Relaxed structures from a DFT study of these cases:
- an O vacancy with 2 N in place of 2 O beside it near the interface of amorphous SiO2 on amorphous InGaZnO4 (model 2)
- an O vacancy near the interface of amorphous SiO2 on amorphous InGaZnO4 (model 2)

They can include metastable forms and reference structures, such as a clean host or a free molecule. Learned potentials proposed many of the starting structures, and made any amorphous part.

A periodic cell (Ga20In20N2O147Si35Zn20, charge -1, net moment 1 μB), relaxed in r2SCAN:
244
Lattice="11 0 0 0 11 0 0 0 26.7144" pbc="T T T"
In 8.412 5.807 0.118
In 0.018 9.023 0.067
O 3.521 9.061 0.129
Zn 9.036 1.149 0.237
O 7.002 1.461 0.172
Zn 10.722 3.516 0.634
O 7.235 3.978 0.575
O 6.694 6.927 0.749
O 6.833 9.509 0.92
O 9.774 10.536 0.986
Zn 5.94 0.209 1.074
Ga 2.563 10.517 1.113
Zn 2.691 7.561 1.255
O 9.749 7.794 1.291
Zn 2.341 2.547 1.744
O 3.989 6.242 1.709
O 4.253 0.015 1.826
O 9.523 2.403 1.767
O 1.472 9.165 1.821
O 1.01 4.057 2.037
O 9.089 5.327 2.108
O 1.655 0.835 2.163
In 8.518 9.226 2.277
Zn 10.58 0.733 2.438
Zn 10.722 6.56 2.388
In 7.901 3.434 2.608
In 5.74 6.657 2.633
O 3.565 3.322 2.926
O 1.52 6.826 2.93
In 2.867 5.236 3.206
O 6.611 1.973 3.357
O 7.502 7.631 3.452
Ga 4.588 10.236 3.499
O 8.937 10.841 3.517
O 6.771 5.058 3.676
Ga 1.686 8.566 3.657
O 3.585 8.718 3.725
In 0.074 3.602 3.841
O 6.391 10.186 3.806
Ga 8.518 5.976 3.866
Zn 4.815 2.363 4.019
O 0.139 1.611 4.196
Zn 1.938 0.826 4.294
O 9.143 4.071 4.415
O 10.111 6.718 4.431
Ga 7.385 0.677 4.466
O 4.448 6.236 4.46
O 3.915 0.591 4.55
O 0.962 9.993 4.616
Zn 10.08 0.044 5.128
O 1.552 4.672 5.056
Zn 6.934 8.648 5.132
Ga 5.741 5.093 5.366
O 4.546 3.636 5.521
Ga 3.748 7.662 5.532
O 1.84 7.75 5.553
O 8.677 1.381 5.661
O 5.087 8.953 5.984
O 8.422 9.543 6.003
O 2.255 1.834 6.106
Ga 2.766 3.609 6.07
O 6.668 6.717 6.101
In 0.281 6.332 6.17
O 6.249 0.989 6.328
In 9.032 3.312 6.445
O 6.985 4.177 6.515
Ga 1.144 9.491 6.465
In 4.436 10.982 6.553
O 10.986 10.959 6.891
O 9.521 5.395 7.096
O 4.026 6.626 7.144
O 2.764 9.832 7.243
Zn 7.964 0.472 7.307
Ga 0.834 1.534 7.309
O 10.945 3.144 7.337
Ga 7.72 5.829 7.34
O 10.942 8.311 7.445
Ga 9.137 8.867 7.514
Zn 6.235 2.645 7.581
Zn 5.592 7.738 7.555
O 2.926 4.011 7.842
O 8.136 2.353 8.209
O 1.172 6.088 8.217
O 8.166 7.537 8.359
Ga 3.07 5.801 8.481
O 4.492 0.625 8.6
Zn 3.461 2.353 8.684
O 8.542 10.222 8.692
O 1.763 1.296 8.847
Zn 0.143 4.486 8.795
O 5.436 8.84 9.047
N 7.109 5.412 9.13
In 3.487 9.774 9.223
Ga 0.751 7.833 9.261
O 5.593 2.949 9.435
O 2.644 7.795 9.661
Ga 8.748 6.267 9.84
Zn 10.122 10.671 9.843
O 10.285 1.595 9.858
Ga 8.864 2.734 9.853
O 0.751 9.633 9.996
O 9.533 4.498 10.136
Ga 5.667 4.68 10.13
In 7.2 9.072 10.092
N 3.933 5.444 10.186
O 10.332 7.196 10.216
Ga 1.087 2.042 10.37
O 1.04 3.942 10.64
O 3.218 2.477 10.653
In 4.981 1.322 10.806
O 7.834 7.263 11.157
O 3.56 10.661 11.157
Ga 2.838 4.227 11.298
Ga 3.516 7.091 11.263
O 8.96 9.82 11.328
O 6.251 10.64 11.274
O 7.9 2.315 11.359
O 0.862 1.143 11.932
Zn 10.675 4.712 11.942
O 5.203 7.729 11.862
In 1.573 10.19 11.89
In 7.942 0.453 12.209
In 9.546 8.002 12.296
O 2.546 5.912 12.381
O 2.713 8.505 12.499
Zn 6.936 3.57 12.554
In 6.548 6.234 12.64
In 4.64 9.554 12.654
O 5.764 1.957 12.944
O 10.667 6.376 12.861
O 2.927 3.471 13.019
Zn 1.31 7.241 13.306
O 0.186 9.171 13.374
O 10.572 3.39 13.545
In 1.367 2.166 13.666
O 8.022 7.333 13.805
O 8.136 4.353 13.855
O 8.252 10.825 14.048
O 1.848 0.079 14.069
O 5.306 10.665 14.171
In 3.122 5.072 14.292
Si 5.386 1.244 14.39
O 5.022 6.203 14.373
Si 9.424 3.803 14.656
Si 0.744 10.069 14.661
O 3.955 1.744 14.991
O 1.982 6.606 15.179
O 10.568 10.942 15.327
O 1.848 3.28 15.396
Si 7.995 7.679 15.388
Si 9.016 10.47 15.388
O 6.433 1.752 15.531
O 3.886 8.354 15.525
O 8.952 2.521 15.574
Si 5.095 7.275 15.607
O 6.456 8.107 15.682
O 9.03 8.878 15.669
O 10.075 4.814 15.796
O 1.342 9.081 15.785
Si 3.187 2.681 16.032
Si 2.404 7.912 16.052
O 4.136 4.036 16.211
Si 7.803 1.722 16.389
O 8.342 6.549 16.491
O 8.31 0.21 16.633
O 4.855 6.432 16.972
Si 9.479 5.569 17.096
O 2.882 1.923 17.398
Si 4.789 4.905 17.436
O 2.477 7.681 17.64
O 6.257 4.443 17.803
O 7.574 2.262 17.902
O 10.535 6.374 18.055
O 8.813 4.55 18.165
O 0.62 0.805 18.364
Si 7.491 3.73 18.547
Si 1.914 1.782 18.663
O 3.816 4.698 18.695
O 1.353 3.199 19.195
Si 2.569 7.94 19.219
O 9.861 9.774 19.277
Si 10.809 0.075 19.57
Si 10.835 6.596 19.647
O 3.026 9.445 19.581
O 2.891 1.1 19.762
O 1.126 7.552 19.82
O 3.65 6.989 19.936
O 7.272 3.719 20.147
Si 3.821 5.409 20.156
O 9.863 1.147 20.358
O 0.09 5.161 20.39
O 9.668 7.433 20.428
Si 2.572 10.697 20.498
Si 1.212 4.002 20.596
Si 9.276 8.993 20.617
O 0.97 10.615 20.62
O 5.232 5.233 20.868
O 2.612 4.732 20.979
O 7.686 9.06 20.987
Si 6.472 4.364 21.402
O 0.938 2.886 21.745
Si 9.375 0.597 21.814
O 9.824 9.989 21.841
O 7.755 0.542 21.935
O 3.23 10.755 21.947
Si 7.222 10.015 22.246
O 5.846 3.157 22.276
O 7.381 5.354 22.269
O 5.627 9.892 22.319
O 10.036 1.529 22.949
Si 4.393 10.64 23.04
Si 0.466 2.278 23.167
O 9.664 5.004 23.408
O 8.765 7.389 23.353
Si 8.272 5.843 23.528
O 4.941 1.058 23.58
Si 5.33 2.614 23.685
O 7.837 9.721 23.725
O 1.383 1.221 24.014
O 3.966 3.359 24.212
O 0.505 3.489 24.22
O 0.978 6.005 24.3
O 3.795 9.83 24.288
Si 8.86 8.639 24.386
Si 10.808 4.9 24.517
O 6.495 2.876 24.789
O 3.279 7.291 24.842
O 10.31 9.118 24.833
O 7.587 5.61 24.942
Si 2.086 6.358 25.425
Si 4.004 8.653 25.366
O 5.602 8.403 25.453
Si 1.209 1.263 25.648
Si 3.471 3.506 25.746
O 8.158 8.167 25.8
O 2.756 4.936 25.958
O 10.25 4.912 26.058
O 10.793 1.836 26.184
O 2.389 2.342 26.252
O 1.539 10.805 26.261
Si 6.386 2.926 26.412
O 1.33 7.153 26.608
Si 6.741 8.279 26.567
O 4.771 3.159 26.692

A periodic cell (Ga20In20N2O147Si35Zn20, charge -1, net moment 1 μB), relaxed in r2SCAN:
244
Lattice="11 0 0 0 11 0 0 0 26.7144" pbc="T T T"
In 8.406 5.817 0.14
In 0.019 8.976 0.076
Zn 9.031 1.077 0.225
O 7.018 1.439 0.156
O 3.493 9.001 0.154
O 7.228 3.957 0.546
Zn 10.692 3.468 0.618
O 6.712 6.968 0.779
O 6.822 9.552 0.952
O 9.768 10.471 1.003
Ga 2.564 10.472 1.116
Zn 2.667 7.504 1.26
O 9.724 7.704 1.258
Zn 6.058 0.33 1.382
Zn 2.338 2.493 1.717
O 3.96 6.179 1.708
O 9.519 2.333 1.779
O 1.448 9.122 1.83
O 4.247 10.966 1.825
O 1 3.998 2.014
O 9.07 5.253 2.105
O 1.63 0.791 2.16
In 8.492 9.119 2.269
Zn 10.563 0.653 2.44
Zn 10.693 6.473 2.376
In 7.861 3.344 2.563
In 5.716 6.588 2.613
O 3.575 3.271 2.89
O 1.484 6.758 2.919
O 6.547 1.775 3.185
In 2.834 5.166 3.204
O 7.472 7.529 3.491
Ga 4.517 10.136 3.473
O 8.898 10.705 3.535
O 6.722 4.955 3.62
Ga 1.623 8.492 3.66
O 3.516 8.634 3.747
In 0.038 3.531 3.793
O 6.321 10.053 3.757
Ga 8.485 5.866 3.865
Zn 4.775 2.271 3.979
O 0.125 1.548 4.221
Zn 1.885 0.741 4.284
Ga 7.312 0.534 4.435
O 9.105 3.963 4.372
O 10.076 6.627 4.41
O 3.829 0.519 4.493
O 4.415 6.161 4.46
O 0.886 9.915 4.622
O 1.538 4.546 5.032
Zn 10.052 0.003 5.132
Zn 6.861 8.554 5.144
Ga 5.718 5.028 5.327
O 4.532 3.525 5.546
Ga 3.691 7.585 5.545
O 8.602 1.268 5.593
O 1.772 7.668 5.556
O 5.021 8.877 6.007
O 6.163 0.814 6.137
Ga 2.736 3.519 6.113
O 8.276 9.468 6.11
O 2.305 1.704 6.247
In 0.218 6.261 6.154
O 6.634 6.58 6.164
O 7.019 4.079 6.343
In 9.015 3.156 6.397
Ga 1.039 9.405 6.472
In 4.28 10.942 6.497
O 10.938 10.907 6.913
O 9.528 5.236 7.054
O 3.963 6.565 7.147
Zn 6.134 2.522 7.161
O 2.656 9.763 7.245
Zn 7.885 0.301 7.276
Ga 0.835 1.426 7.392
O 10.872 2.983 7.366
Ga 7.708 5.612 7.397
O 10.82 8.247 7.431
Zn 5.602 7.631 7.541
Ga 8.989 8.714 7.602
O 2.679 4.024 7.858
O 8.002 2.155 8.08
O 1.044 6.075 8.221
O 8.098 7.298 8.371
O 4.391 0.476 8.532
Ga 2.929 5.827 8.483
Zn 0.055 4.434 8.687
O 5.237 2.938 8.793
O 8.373 10.049 8.779
Zn 3.221 2.417 8.863
O 1.527 1.405 9.095
O 5.412 8.618 9.112
N 7.34 4.854 9.178
Ga 0.638 7.815 9.245
In 3.535 9.609 9.165
Ga 5.545 4.606 9.513
O 2.546 7.724 9.604
Ga 8.38 3.002 9.7
Ga 8.68 6.121 9.872
O 0.502 9.616 9.983
Zn 9.837 10.665 9.957
N 3.976 5.431 10.093
O 9.753 1.631 10.199
O 9.657 4.429 10.177
O 10.242 7.169 10.224
In 7.047 8.951 10.325
In 5.19 1.284 10.379
Ga 0.529 2.085 10.486
O 3.634 2.528 10.816
O 1.123 3.852 10.782
O 3.549 10.61 11.016
O 7.205 2.376 11.071
Ga 3.694 7.077 11.193
O 7.853 7.123 11.22
O 6.17 10.679 11.287
Ga 2.93 4.122 11.407
O 8.762 9.796 11.497
In 1.587 10.19 11.677
Zn 10.713 4.743 11.908
O 5.313 7.864 11.925
O 0.795 1.116 12.016
In 9.657 8.004 12.237
In 7.762 0.592 12.253
O 2.739 8.398 12.3
O 2.849 5.841 12.379
Zn 6.892 3.509 12.702
In 4.435 9.699 12.742
In 6.691 6.405 12.829
O 10.787 6.38 12.849
O 2.807 3.449 13.226
Zn 1.466 7.16 13.201
O 0.325 9.132 13.282
O 6.21 1.903 13.456
O 8.19 4.734 13.493
O 10.483 3.506 13.606
In 1.192 2.152 13.726
O 8.163 7.598 13.844
O 2.386 10.703 13.756
O 8.908 0.768 13.863
O 5.558 10.535 14.217
In 3.393 5.103 14.28
O 5.257 6.24 14.475
Si 1.132 9.97 14.45
Si 9.297 4.109 14.556
Si 5.637 1.06 14.725
O 0.141 0.142 14.993
Si 9.511 0.031 15.126
O 2.151 6.569 15.135
O 4.19 1.625 15.222
O 8.99 9.524 15.326
O 8.399 3.072 15.432
Si 8.179 8.145 15.362
O 1.71 2.65 15.607
O 9.918 5.066 15.743
Si 5.303 7.284 15.744
O 4.043 8.297 15.655
O 1.494 9.035 15.718
O 6.617 8.185 15.825
O 6.608 1.249 16.029
Si 3.196 2.498 16.114
Si 2.525 7.85 16.061
O 3.914 4.057 16.185
O 9.171 0.796 16.506
Si 8.013 1.91 16.48
O 8.886 7.27 16.511
O 5.104 6.306 17.029
Si 9.441 5.872 17.067
Si 4.676 4.812 17.452
O 3.122 1.983 17.631
O 2.519 7.601 17.649
O 5.947 3.961 17.88
O 8.29 5.101 17.912
O 7.991 2.47 18
O 10.594 6.21 18.161
O 0.738 0.813 18.407
Si 7.432 3.881 18.522
O 3.649 4.849 18.677
Si 2.009 1.804 18.773
Si 2.578 7.952 19.221
O 1.391 3.212 19.269
O 9.884 9.788 19.265
O 3.001 9.484 19.499
Si 10.854 0.08 19.566
Si 10.866 6.569 19.723
O 1.14 7.553 19.825
O 2.903 1.118 19.943
O 3.656 7.064 20.019
O 7.385 3.918 20.137
Si 3.799 5.472 20.171
O 9.909 1.155 20.35
O 9.689 7.44 20.442
O 0.119 5.164 20.516
Si 2.568 10.656 20.537
Si 9.297 9.005 20.607
O 0.969 10.567 20.642
Si 1.254 4.009 20.673
O 5.25 5.25 20.773
O 2.646 4.763 21.047
O 7.704 9.062 20.97
Si 6.497 4.45 21.39
Si 9.386 0.605 21.793
O 0.984 2.878 21.799
O 9.828 9.997 21.835
O 7.763 0.548 21.891
O 3.214 10.559 21.984
O 5.884 3.219 22.241
Si 7.244 10.02 22.231
O 7.33 5.46 22.305
O 5.654 9.86 22.332
O 10.03 1.528 22.944
Si 4.412 10.607 23.043
Si 0.46 2.263 23.194
O 4.928 1.081 23.436
O 9.621 5.005 23.43
O 8.784 7.417 23.389
Si 5.341 2.622 23.626
Si 8.255 5.886 23.561
O 7.865 9.761 23.714
O 1.378 1.201 24.025
O 3.975 3.347 24.18
O 0.46 3.468 24.25
O 0.957 5.983 24.29
Si 8.865 8.679 24.407
O 3.857 9.882 24.362
Si 10.778 4.889 24.528
O 6.5 2.837 24.75
O 3.249 7.315 24.811
O 10.322 9.145 24.85
O 7.567 5.655 24.973
Si 2.082 6.346 25.398
Si 4 8.647 25.387
O 5.59 8.369 25.482
Si 1.216 1.232 25.658
Si 3.481 3.49 25.716
O 8.146 8.241 25.817
O 2.775 4.929 25.915
O 10.232 4.897 26.073
O 10.79 1.786 26.195
O 2.388 2.334 26.24
O 1.555 10.778 26.265
Si 6.396 2.89 26.375
O 1.32 7.115 26.596
Si 6.733 8.328 26.596
O 4.781 3.134 26.656

A periodic cell (Ga20In20N2O147Si35Zn20), relaxed in r2SCAN:
244
Lattice="11 0 0 0 11 0 0 0 26.7144" pbc="T T T"
O 7.079 1.453 0.103
In 0.087 8.982 0.057
O 3.56 9.03 0.142
Zn 9.088 1.082 0.211
In 8.472 5.864 0.165
O 7.315 3.962 0.482
Zn 10.716 3.492 0.623
O 6.695 6.974 0.667
O 6.841 9.568 0.954
O 9.834 10.478 1.021
Ga 2.627 10.491 1.116
Zn 2.697 7.527 1.241
O 9.788 7.679 1.203
Zn 6.098 0.363 1.317
Zn 2.339 2.514 1.714
O 3.946 6.181 1.704
O 9.557 2.329 1.783
O 1.543 9.13 1.844
O 4.315 10.977 1.844
O 1.001 4.007 2.06
O 1.697 0.795 2.182
O 9.069 5.252 2.158
In 8.555 9.112 2.206
Zn 10.642 0.661 2.424
Zn 10.683 6.476 2.427
In 7.871 3.333 2.506
In 5.739 6.585 2.508
O 3.595 3.259 2.894
O 1.496 6.778 2.943
O 6.591 1.692 3.158
In 2.815 5.152 3.175
O 7.487 7.563 3.274
O 6.629 4.835 3.431
Ga 4.57 10.124 3.463
O 8.925 10.612 3.598
Ga 1.722 8.498 3.674
In 10.962 3.557 3.816
O 3.621 8.607 3.831
Zn 4.77 2.168 3.927
Ga 8.378 5.919 3.927
O 6.322 9.974 3.943
O 0.126 1.554 4.196
Zn 1.929 0.774 4.323
Ga 7.362 0.48 4.426
O 9.003 3.893 4.422
O 10.066 6.587 4.394
O 4.443 6.094 4.467
O 3.867 0.45 4.552
O 0.954 9.921 4.613
O 1.528 4.574 5.019
Zn 10.142 0.018 5.127
Ga 5.738 4.886 5.129
Zn 6.945 8.456 5.148
O 4.559 3.432 5.518
O 7.124 6.434 5.461
Ga 3.778 7.493 5.578
O 1.868 7.678 5.584
O 8.606 1.09 5.714
O 6.188 0.829 6.097
Ga 2.752 3.547 6.08
In 0.27 6.299 6.077
O 2.256 1.773 6.191
O 5.169 8.624 6.249
In 8.906 3.022 6.409
O 6.916 4.122 6.454
O 8.154 9.226 6.461
Ga 1.116 9.436 6.455
In 4.505 10.709 6.495
O 10.993 10.914 6.926
O 9.536 5.218 6.977
Ga 7.801 5.706 6.972
Zn 5.986 2.507 7.084
O 3.961 6.482 7.186
O 2.709 9.918 7.226
Ga 0.836 1.463 7.346
O 10.763 2.933 7.331
O 10.877 8.31 7.331
Zn 7.71 0.146 7.371
O 2.632 4.092 7.811
Zn 5.463 7.464 7.908
Ga 9.038 8.603 7.913
O 7.855 2.181 8.139
O 0.894 5.999 8.193
O 7.138 6.546 8.433
Zn 10.757 4.467 8.508
Ga 2.787 5.889 8.491
O 5.091 10.792 8.546
O 5.016 2.707 8.685
Zn 3.057 2.626 8.968
O 8.168 9.921 9.002
O 1.516 1.502 9.083
Ga 0.395 7.697 9.141
In 3.456 9.515 9.146
O 9.533 7.323 9.235
O 2.233 7.801 9.364
O 5.05 8.145 9.706
Ga 8.197 2.786 9.863
Ga 5.181 4.172 9.909
Ga 8.135 5.875 9.94
O 9.463 4.47 10.005
N 3.794 5.48 10.084
O 9.73 1.653 10.211
Zn 9.506 10.734 10.231
In 5.077 1.059 10.264
Ga 0.486 2.083 10.495
O -0.001 9.351 10.473
N 6.927 4.402 10.56
In 6.824 8.948 10.558
O 3.227 10.939 10.622
O 1.069 3.827 10.832
O 4.023 2.914 10.909
O 7.072 1.732 11.017
Ga 4.032 7.119 11.145
O 7.929 7.163 11.268
Ga 2.811 4.302 11.467
In 1.582 10.222 11.616
O 5.734 10.472 11.577
Zn 10.576 4.791 11.717
O 8.457 9.843 11.738
O 0.026 6.623 11.938
O 2.948 8.519 11.978
O 0.793 1.148 12.057
In 9.746 8.224 12.078
Zn 6.86 3.436 12.29
O 5.476 7.793 12.321
O 3.044 5.99 12.47
In 7.331 0.405 12.667
Zn 1.581 7.255 12.907
In 6.956 6.498 13.024
In 4.425 9.628 13.059
O 2.647 3.581 13.23
O 0.502 9.013 13.355
O 10.414 3.761 13.517
O 8.046 4.753 13.451
O 6.191 2.214 13.595
In 1.028 2.34 13.707
O 2.539 10.596 13.707
O 8.943 0.879 13.813
O 8.596 7.538 13.894
In 3.371 5.153 14.34
O 5.743 10.783 14.261
Si 9.204 4.252 14.514
O 5.389 6.031 14.494
Si 1.245 9.976 14.46
Si 5.659 1.316 14.834
O 0.206 0.167 14.875
Si 9.563 0.143 15.073
O 2.119 6.663 15.092
O 4.151 1.696 15.274
O 8.973 9.661 15.273
O 8.479 3.155 15.432
Si 8.352 8.198 15.351
O 4.152 8.232 15.45
O 1.651 2.707 15.595
O 6.727 8.088 15.57
O 9.796 5.284 15.65
Si 5.404 7.188 15.654
O 1.663 9.169 15.792
Si 2.62 7.892 16.017
O 6.637 1.449 16.129
Si 3.126 2.573 16.143
O 3.86 4.126 16.222
O 9.252 0.901 16.466
Si 8.102 2.028 16.511
O 8.981 7.483 16.642
O 5.168 6.34 17.014
Si 9.423 5.992 17.074
Si 4.699 4.857 17.472
O 3.078 2.054 17.646
O 2.732 7.643 17.595
O 8.209 5.248 17.846
O 5.959 3.967 17.865
O 8.126 2.613 18.015
O 10.606 6.159 18.162
O 0.727 0.889 18.415
Si 7.451 3.986 18.515
O 3.697 4.934 18.707
Si 1.99 1.871 18.812
Si 2.646 8.015 19.17
O 9.874 9.857 19.25
O 1.404 3.291 19.303
O 3.048 9.554 19.431
Si 10.863 0.126 19.571
Si 10.911 6.619 19.699
O 1.167 7.627 19.665
O 2.899 1.175 19.958
O 7.415 4.034 20.121
O 3.659 7.138 20.056
Si 3.839 5.55 20.211
O 9.95 1.209 20.376
O 9.74 7.498 20.409
Si 2.594 10.687 20.508
O 0.196 5.263 20.553
Si 9.32 9.054 20.598
O 0.996 10.565 20.601
Si 1.298 4.079 20.716
O 5.301 5.364 20.795
O 7.733 9.095 20.971
O 2.708 4.804 21.082
Si 6.536 4.534 21.398
Si 9.416 0.644 21.81
O 1.01 2.943 21.829
O 9.865 10.038 21.825
O 7.792 0.586 21.886
O 3.247 10.555 21.945
O 5.902 3.284 22.205
Si 7.274 10.057 22.233
O 7.39 5.508 22.324
O 5.687 9.884 22.343
O 10.066 1.557 22.965
Si 4.432 10.639 23.019
Si 0.493 2.297 23.215
O 4.938 1.127 23.368
O 9.685 5.048 23.438
O 8.853 7.468 23.39
Si 5.366 2.66 23.583
Si 8.325 5.937 23.573
O 7.918 9.811 23.706
O 1.422 1.23 24.03
O 4.009 3.379 24.167
O 0.493 3.486 24.288
O 1.026 5.997 24.279
O 3.857 9.94 24.345
Si 8.921 8.736 24.402
Si 10.834 4.923 24.544
O 6.541 2.854 24.694
O 3.318 7.348 24.794
O 10.377 9.21 24.845
O 7.647 5.711 24.987
Si 2.153 6.375 25.378
O 5.644 8.472 25.418
Si 4.045 8.699 25.359
Si 1.271 1.257 25.664
Si 3.537 3.517 25.711
O 8.198 8.322 25.816
O 2.841 4.961 25.915
O 10.297 4.938 26.092
O 10.846 1.799 26.218
O 2.441 2.365 26.247
Si 6.462 2.911 26.319
O 1.611 10.803 26.276
O 4.85 3.154 26.63
O 1.382 7.156 26.564
Si 6.762 8.371 26.553

A periodic cell (Ga20In20N2O147Si35Zn20), relaxed in r2SCAN:
244
Lattice="11 0 0 0 11 0 0 0 26.7144" pbc="T T T"
O 6.961 1.357 0.103
In 8.355 5.71 0.129
In 10.95 8.93 0.094
O 3.48 8.959 0.144
Zn 8.988 1.041 0.231
O 7.215 3.853 0.527
Zn 10.661 3.415 0.622
O 6.666 6.84 0.779
O 6.75 9.411 0.939
Zn 5.879 0.124 1.002
O 9.695 10.432 1.02
Ga 2.511 10.419 1.081
Zn 2.624 7.461 1.239
O 9.683 7.694 1.315
Zn 2.303 2.47 1.691
O 3.924 6.157 1.706
O 9.485 2.294 1.802
O 1.425 9.079 1.824
O 4.192 10.956 1.776
O 0.959 3.971 2.009
O 1.573 0.757 2.111
O 9.017 5.215 2.122
In 8.431 9.101 2.306
Zn 10.504 0.62 2.446
Zn 10.652 6.444 2.389
In 7.827 3.318 2.59
In 5.68 6.556 2.632
O 3.51 3.237 2.903
O 1.448 6.733 2.935
In 2.801 5.143 3.192
O 6.536 1.841 3.314
Ga 4.513 10.162 3.431
O 7.42 7.513 3.527
O 8.872 10.691 3.568
O 6.694 4.944 3.673
Ga 1.602 8.469 3.656
In 10.998 3.502 3.787
O 3.497 8.672 3.786
O 6.287 10.027 3.804
Ga 8.438 5.84 3.881
Zn 4.76 2.302 3.991
Zn 1.87 0.658 4.146
O 0.165 1.531 4.257
Ga 7.283 0.532 4.446
O 9.084 3.935 4.409
O 4.398 6.171 4.441
O 10.023 6.61 4.422
O 3.776 0.528 4.459
O 0.84 9.899 4.593
O 1.486 4.544 5.018
Zn 10.052 0.022 5.14
Zn 6.795 8.516 5.192
Ga 5.678 5.042 5.379
O 4.489 3.56 5.546
Ga 3.668 7.584 5.53
O 8.584 1.227 5.643
O 1.736 7.681 5.562
O 6.133 0.792 6.126
Ga 2.701 3.592 6.104
In 0.157 6.253 6.139
O 5.001 8.832 6.131
O 8.181 9.422 6.191
O 6.58 6.534 6.284
In 8.97 3.117 6.428
O 6.97 4.035 6.411
Ga 1.012 9.384 6.446
In 4.266 10.898 6.444
O 2.45 1.743 6.461
O 10.927 10.888 6.923
O 9.452 5.195 7.122
O 3.916 6.506 7.067
Zn 6.124 2.459 7.167
O 2.595 9.865 7.227
Zn 7.852 0.234 7.296
O 10.863 2.913 7.33
Ga 0.845 1.373 7.41
O 10.738 8.242 7.403
Ga 7.622 5.521 7.514
Ga 8.905 8.629 7.649
Zn 5.468 7.555 7.674
O 2.625 4.067 7.86
O 0.964 6.047 8.138
O 7.941 2.076 8.161
Zn 3.241 2.268 8.439
Ga 2.859 5.896 8.441
O 4.561 0.298 8.507
O 7.97 7.255 8.499
Zn 0.037 4.404 8.574
O 5.081 2.826 8.758
O 8.34 9.979 8.842
O 1.658 1.369 9.108
Ga 0.591 7.831 9.162
In 3.457 9.63 9.17
N 7.324 4.705 9.323
O 2.438 7.787 9.3
O 5.205 8.282 9.465
Ga 5.495 4.419 9.706
Ga 8.458 2.905 9.774
Ga 8.69 6.007 9.934
N 3.979 5.544 9.968
O 0.471 9.611 10.041
Zn 9.82 10.665 9.971
O 9.916 1.624 10.092
O 10.219 7.149 10.15
O 9.773 4.378 10.167
In 5.266 1.298 10.313
In 7.101 8.819 10.351
Ga 0.659 2.112 10.473
O 1.39 3.834 10.735
O 3.573 10.908 10.972
Ga 4.169 7.183 11.052
O 7.385 2.17 11.229
O 6.209 10.612 11.152
O 4.961 3.362 11.289
O 7.966 7.025 11.314
Ga 3.177 4.311 11.409
O 8.808 9.696 11.535
In 1.65 10.237 11.645
Zn 10.935 4.804 11.766
O 3.004 8.432 11.947
O 0.915 1.185 12.041
O 5.627 8.049 12.153
In 9.942 7.991 12.172
In 7.76 0.363 12.356
O 3.579 5.893 12.471
Zn 6.64 3.399 12.552
O 0.255 6.443 12.631
In 4.544 9.915 12.647
O 2.736 3.531 13.105
In 6.975 6.658 13.072
Zn 1.995 7.03 13.082
O 0.503 9.176 13.192
O 8.006 4.772 13.306
O 10.402 3.7 13.467
O 5.786 0.439 13.642
In 1.081 2.389 13.681
O 2.642 10.531 13.704
O 9.11 0.784 13.768
O 8.604 7.607 13.967
O 5.593 3.119 14.126
In 3.904 4.82 14.254
Si 9.16 4.235 14.387
Si 1.321 9.915 14.41
O 5.593 6.17 14.559
Si 5.531 1.618 14.767
O 0.333 0.097 14.976
O 2.538 6.466 15.016
Si 9.69 0.112 15.092
O 8.376 3.112 15.23
O 4.049 1.495 15.416
O 9.075 9.662 15.4
Si 8.428 8.214 15.46
O 1.621 2.705 15.583
O 9.693 5.209 15.609
O 1.661 8.9 15.615
O 4.268 8.286 15.66
Si 5.496 7.237 15.798
O 6.821 8.151 15.789
O 6.635 1.404 15.957
Si 2.738 7.751 15.982
Si 3.054 2.487 16.202
O 3.853 4.006 16.267
O 9.291 0.975 16.395
Si 8.074 2.028 16.377
O 9.107 7.437 16.687
Si 9.383 5.893 17.059
O 5.181 6.246 17.052
Si 4.646 4.783 17.503
O 2.656 7.527 17.578
O 2.949 1.985 17.703
O 8.092 5.233 17.798
O 8.092 2.615 17.885
O 5.874 3.871 17.938
O 10.535 5.938 18.196
O 0.618 0.789 18.45
Si 7.397 3.936 18.481
O 3.597 4.869 18.699
Si 1.87 1.778 18.859
Si 2.559 7.908 19.146
O 1.285 3.199 19.339
O 9.766 9.755 19.273
O 2.951 9.45 19.436
Si 10.764 0.014 19.599
O 1.07 7.528 19.625
Si 10.834 6.499 19.7
O 2.777 1.07 20.004
O 7.394 3.944 20.098
O 3.556 7.043 20.075
Si 3.758 5.456 20.208
O 9.856 1.093 20.415
O 9.655 7.384 20.399
Si 2.492 10.567 20.526
O 0.139 5.191 20.62
Si 9.232 8.934 20.613
O 0.894 10.434 20.622
Si 1.224 3.992 20.747
O 5.237 5.251 20.751
O 7.646 8.97 20.993
O 2.654 4.686 21.096
Si 6.478 4.433 21.358
Si 9.332 0.523 21.848
O 7.711 0.462 21.941
O 0.926 2.851 21.852
O 9.768 9.912 21.858
O 3.144 10.432 21.971
O 5.854 3.194 22.199
O 7.308 5.427 22.288
O 5.595 9.79 22.326
Si 7.186 9.93 22.251
O 9.981 1.451 22.995
Si 4.353 10.55 23.015
Si 0.404 2.205 23.227
O 4.85 1.047 23.35
O 9.572 4.899 23.442
O 8.797 7.329 23.406
Si 5.29 2.578 23.572
Si 8.225 5.811 23.559
O 7.787 9.646 23.738
O 1.341 1.142 24.033
O 3.932 3.304 24.152
O 0.42 3.399 24.301
O 0.898 5.926 24.289
Si 8.827 8.595 24.418
O 3.852 9.857 24.378
Si 10.732 4.824 24.54
O 6.445 2.764 24.711
O 3.179 7.282 24.79
O 10.26 9.114 24.873
O 7.512 5.574 24.96
Si 2.027 6.3 25.388
Si 3.963 8.59 25.369
O 5.545 8.254 25.468
Si 1.176 1.179 25.662
Si 3.441 3.445 25.689
O 8.116 8.116 25.825
O 2.737 4.885 25.898
O 10.191 4.849 26.088
O 10.756 1.728 26.221
O 2.357 2.283 26.234
O 1.505 10.714 26.247
Si 6.352 2.828 26.336
O 4.744 3.089 26.631
O 1.272 7.068 26.593
Si 6.69 8.182 26.578
